Relaxed structures: Pnnm PtGe2(110) on F-43m BeS(110)

2 cells of PtGe2(110) on 3 of BeS(110), with [001] along [1-1-2]; the film is strained by +1.4% and −0.6% in the plane and −0.1% along its normal. The learned potential PET-MAD placed the film on the substrate, for up to three pairs of terminations. DFT then relaxed up to 6 Å on each side of the interface, with the rest of the substrate held and the rest of the film rigid, and the same atoms of each slab alone.

The interface (33 Be, 24 Ge, 12 Pt and 33 S atoms), relaxed in r2SCAN+rVV10:
102
Lattice="3.4399 4.8647 0 -6.8798 4.8647 0 0 0 44.8" pbc="T T F"
S -1.722 3.59 7.165
S 1.717 3.59 7.165
S -1.722 8.455 7.165
Be -3.442 4.526 7.657
Be -0.002 4.526 7.657
Be -3.442 9.39 7.657
Be -1.718 2.434 8.915
Be 1.722 2.434 8.915
Be -1.718 7.299 8.915
S 0.002 1.22 8.973
S -3.438 6.085 8.973
S 0.002 6.085 8.973
S -1.719 3.641 10.671
S 1.72 3.641 10.671
Be -3.439 4.861 10.702
Be 0.001 4.861 10.702
S -1.719 8.506 10.671
Be -3.439 9.726 10.702
S 0 1.216 12.395
Be -1.72 2.432 12.395
Be 1.72 2.432 12.395
S -3.44 6.081 12.395
S 0 6.081 12.395
Be -1.72 7.297 12.395
Be 0 0 14.115
S -5.16 3.649 14.115
S -1.72 3.648 14.115
S 1.72 3.648 14.115
Be -3.44 4.865 14.115
Be 0 4.865 14.115
S 0 1.216 15.835
Be -1.72 2.432 15.835
Be 1.72 2.432 15.835
S -3.44 6.081 15.835
S 0 6.081 15.835
Be -1.72 7.297 15.835
Be 0 0 17.555
S -5.16 3.648 17.555
S -1.72 3.648 17.555
S 1.72 3.648 17.555
Be -3.44 4.865 17.555
Be 0 4.865 17.555
S 0 1.216 19.275
Be -1.72 2.432 19.275
Be 1.72 2.432 19.275
S -3.44 6.081 19.275
S 0 6.081 19.275
Be -1.72 7.297 19.275
Be -0.009 0.017 21.015
S -1.723 3.643 21.002
S 1.712 3.657 21.012
Be -3.45 4.851 20.953
Be -0.007 4.865 20.981
S -1.734 8.519 20.963
S -3.468 6.092 22.625
Be 1.706 2.432 22.742
S -0.01 6.103 22.709
Be -1.758 7.281 22.656
S -0.011 1.235 22.763
Be -1.718 2.462 22.776
Be -0.057 4.64 24.124
Be -3.46 4.749 24.168
S -1.77 8.484 24.317
Be -0.012 0.008 24.474
S -1.745 3.635 24.521
S 1.701 3.675 24.511
Ge -3.723 5.726 26.16
Ge -0.996 7.344 26.543
Ge -0.04 1.024 26.789
Ge 1.759 3.641 27.161
Pt -0.58 3.263 27.882
Pt -4.937 4.6 27.915
Pt 0.938 5.941 27.93
Pt -3.168 7.15 27.967
Ge -2.952 3.35 28.82
Ge -1.352 5.59 28.814
Ge -4.677 6.266 29.802
Ge -2.978 8.795 29.872
Ge 0.204 2.819 30.199
Ge 1.863 5.305 30.16
Ge -3.188 3.395 31.277
Ge -1.465 5.827 31.271
Pt -1.267 2.043 32.113
Pt 0.453 4.475 32.113
Pt -3.846 5.692 32.113
Pt -2.126 8.124 32.113
Ge -6.225 5.549 32.878
Ge -4.505 7.981 32.878
Ge -0.979 3.664 34.058
Ge 0.741 6.096 34.058
Ge -2.986 5.087 34.396
Ge -1.266 7.519 34.396
Ge -6.317 5.619 35.344
Ge -4.597 8.052 35.344
Pt -0.045 3.006 36.301
Pt -4.401 4.26 36.306
Pt 1.675 5.438 36.301
Pt -2.681 6.692 36.306
Ge -2.472 2.895 36.962
Ge -0.753 5.327 36.962
Ge -4.986 6.502 37.692
Ge -3.266 8.934 37.692

The strained slab of Pnnm PtGe2(110) alone (24 Ge and 12 Pt atoms), relaxed in r2SCAN+rVV10:
36
Lattice="3.4399 4.8647 0 -6.8798 4.8647 0 0 0 25.6" pbc="T T F"
Ge -2.732 4.924 7.28
Ge -1.012 7.356 7.28
Ge -0.076 1.221 7.934
Ge 1.644 3.653 7.934
Pt -0.796 3.555 8.591
Pt -5.021 4.718 8.594
Pt 0.924 5.987 8.591
Pt -3.301 7.151 8.594
Ge -3.116 3.37 9.569
Ge -1.396 5.803 9.569
Ge -4.731 6.337 10.517
Ge -3.011 8.77 10.517
Ge 0.145 2.889 10.857
Ge 1.865 5.322 10.857
Ge -3.192 3.425 12.026
Ge -1.472 5.857 12.026
Pt -1.278 2.071 12.804
Pt 0.442 4.503 12.804
Pt -3.858 5.72 12.805
Pt -2.138 8.152 12.805
Ge -6.236 5.577 13.569
Ge -4.516 8.01 13.569
Ge -0.99 3.692 14.749
Ge 0.73 6.125 14.749
Ge -2.997 5.115 15.087
Ge -1.277 7.547 15.087
Ge 0.552 0.783 16.036
Ge 2.272 3.216 16.036
Pt -0.056 3.034 16.993
Pt -4.413 4.289 16.997
Pt 1.664 5.466 16.993
Pt -2.693 6.721 16.997
Ge -2.484 2.923 17.653
Ge -0.764 5.356 17.653
Ge -4.997 6.531 18.383
Ge -3.277 8.963 18.383
